Relaxed structures from a DFT study of an adlayer of (CH3)3CN on Si-terminated Mo3Si(110)

They can include metastable forms and reference structures, such as a clean host or a free molecule. Learned potentials proposed many of the starting structures, and made any amorphous part.

A slab (C32H72Mo48N8Si24), relaxed in rev-vdW-DF2 with the first 32 atoms held:
184
Lattice="11.9807 0 0 -3.9936 11.2955 0 0 0 25" pbc="T T F"
Si 5.99 0 6
Si 9.984 1.412 6
Si 1.997 2.824 6
Si 5.99 4.236 6
Si -1.997 5.648 6
Si 1.997 7.06 6
Si 5.99 8.472 6
Si -1.997 9.884 6
Mo 0.499 0.706 6.865
Mo 3.494 0.706 6.865
Mo -0.499 3.53 6.865
Mo 8.486 3.53 6.865
Mo 4.493 6.354 6.865
Mo 7.488 6.354 6.865
Mo 0.499 9.178 6.865
Mo 3.494 9.178 6.865
Mo 7.987 0.706 7.729
Mo 5.99 2.118 7.729
Mo 3.994 3.53 7.729
Mo 1.997 4.942 7.729
Mo 0 6.354 7.729
Mo -1.997 7.766 7.729
Mo 7.987 9.178 7.729
Mo 5.99 10.589 7.729
Mo 1.498 2.118 8.594
Mo 10.483 2.118 8.594
Mo 6.489 4.942 8.594
Mo 9.485 4.942 8.594
Mo 2.496 7.766 8.594
Mo 5.491 7.766 8.594
Mo -1.498 10.589 8.594
Mo 1.498 10.589 8.594
Si 0.033 0.04 9.431
Si 8.022 2.87 9.448
Si 4.032 5.699 9.435
Si 0.035 8.512 9.443
Si 3.95 1.356 9.46
Si -0.044 4.181 9.455
Si 7.942 7.003 9.458
Si 3.952 9.826 9.461
Mo 6.578 0.828 10.222
Mo 2.593 3.679 10.191
Mo -1.413 6.477 10.225
Mo 6.572 9.32 10.211
Mo 9.407 0.622 10.312
Mo 5.441 3.426 10.304
Mo 1.425 6.265 10.312
Mo -2.557 9.073 10.311
Mo -0.038 2.008 11.217
Mo 3.969 7.671 11.23
Mo -0.01 10.495 11.226
Mo 1.887 0.633 11.26
Mo 9.88 3.49 11.279
Mo 7.965 4.843 11.252
Mo 5.889 6.305 11.259
Mo 1.897 9.131 11.281
Mo 4.362 1.99 11.965
Mo 0.366 4.82 11.968
Mo 8.374 7.635 11.966
Mo 4.377 10.459 11.979
Si 2.001 2.93 12.408
Si 6.041 0.109 12.481
Si -1.955 5.758 12.491
Si 6.051 8.575 12.455
Si 9.801 1.135 12.789
Si 5.684 4.009 12.776
Si 1.768 6.78 12.803
Si -2.273 9.634 12.796
N 10.854 2.555 13.029
N 6.806 5.365 13.046
N 2.841 8.172 13.046
N -1.149 10.991 13.017
Mo 7.349 1.953 13.256
Mo -0.645 7.583 13.324
Mo 3.245 4.684 13.445
Mo 7.298 10.361 13.427
H 3.369 2.055 13.805
H 5.137 7.197 13.915
H 0.589 1.037 14.031
H 4.739 10.097 14.015
H 8.609 3.963 14.129
H 0.607 4.608 14.088
H 0.511 9.458 14.14
H 8.444 7.441 14.298
C -0.618 2.797 14.41
C 3.365 8.397 14.418
C -0.654 11.257 14.4
C 7.246 5.614 14.453
H 1.49 10.9 14.471
C 3.736 1.397 14.618
H 1.53 2.455 14.557
H 9.392 5.507 14.571
H 6.722 7.755 14.642
H 4.809 1.562 14.735
C 0.587 1.914 14.692
C -0.224 4.213 14.711
H -1.042 4.918 14.74
C 4.398 7.334 14.704
C 3.902 9.777 14.674
C 0.544 10.397 14.704
H 3.142 10.551 14.727
C 8.526 4.86 14.751
H 3.848 6.382 14.783
C 7.53 7.051 14.794
N 7.324 1.827 15.051
N -0.616 7.444 15.114
N 3.098 4.348 15.209
N 7.217 10.165 15.212
H 9.36 2.795 15.3
H 5.227 5.36 15.279
H -2.675 11.17 15.27
H 10.263 1.286 15.406
C 10.346 2.374 15.447
H 6.281 3.955 15.373
C 6.247 5.047 15.447
H 2.031 7.075 15.415
H -1.699 9.719 15.419
C -1.669 10.811 15.439
H 3.208 1.844 15.459
C 2.354 8.112 15.513
H 1.476 8.733 15.496
H 4.422 9.75 15.632
H 0.557 1.579 15.731
H 0.24 4.202 15.7
H 4.882 7.494 15.671
H 8.564 4.58 15.807
H 0.562 10.194 15.777
H 7.752 7.074 15.862
H 8.964 0.14 16.189
H -2.927 8.7 16.207
H 5.029 3.05 16.332
H 1.026 5.757 16.302
H 10.72 2.665 16.444
H -1.324 11.136 16.435
H 5.181 0.937 16.491
C 7.319 1.549 16.518
H 6.555 5.338 16.463
H 9.255 6.671 16.543
H 2.859 8.245 16.484
C -0.588 7.214 16.587
C 3.164 4.13 16.683
C 7.288 9.918 16.68
H 2.347 10.911 16.682
H -1.627 5.316 16.797
C 6.128 0.659 16.942
H 1.72 2.509 16.93
H 5.925 8.227 16.892
C 8.545 0.752 16.985
H 3.068 6.319 16.988
C -1.805 6.373 17.029
C 4.248 3.114 17.085
C 0.614 6.394 17.083
C 8.429 8.951 17.062
H 10.948 0.753 17.209
H 3.829 2.115 17.239
H 8.346 3.347 17.23
H -1.207 9.263 17.249
H 5.112 9.774 17.238
H 0.655 0.228 17.295
C 1.907 3.505 17.343
H 0.989 4.084 17.29
H 4.64 5.608 17.343
H 0.531 8.952 17.311
C 6.051 9.231 17.312
H 9.315 1.419 17.37
C 7.41 2.807 17.424
H 6.585 3.505 17.356
C 3.558 5.446 17.404
C -0.462 8.504 17.44
H 1.405 7.038 17.47
H 8.034 8.021 17.487
C 7.603 11.218 17.463
H 8.242 0.113 17.826
H -2.935 9.404 17.845
H 0.284 5.772 17.927
H 6.019 0.713 18.037
H 4.684 3.419 18.047
H -1.932 6.461 18.12
H 2.144 3.372 18.412
H 6.265 9.104 18.385
H 7.458 2.445 18.464
H 3.29 5.366 18.469
H -0.541 8.204 18.497
H 7.493 11.01 18.539
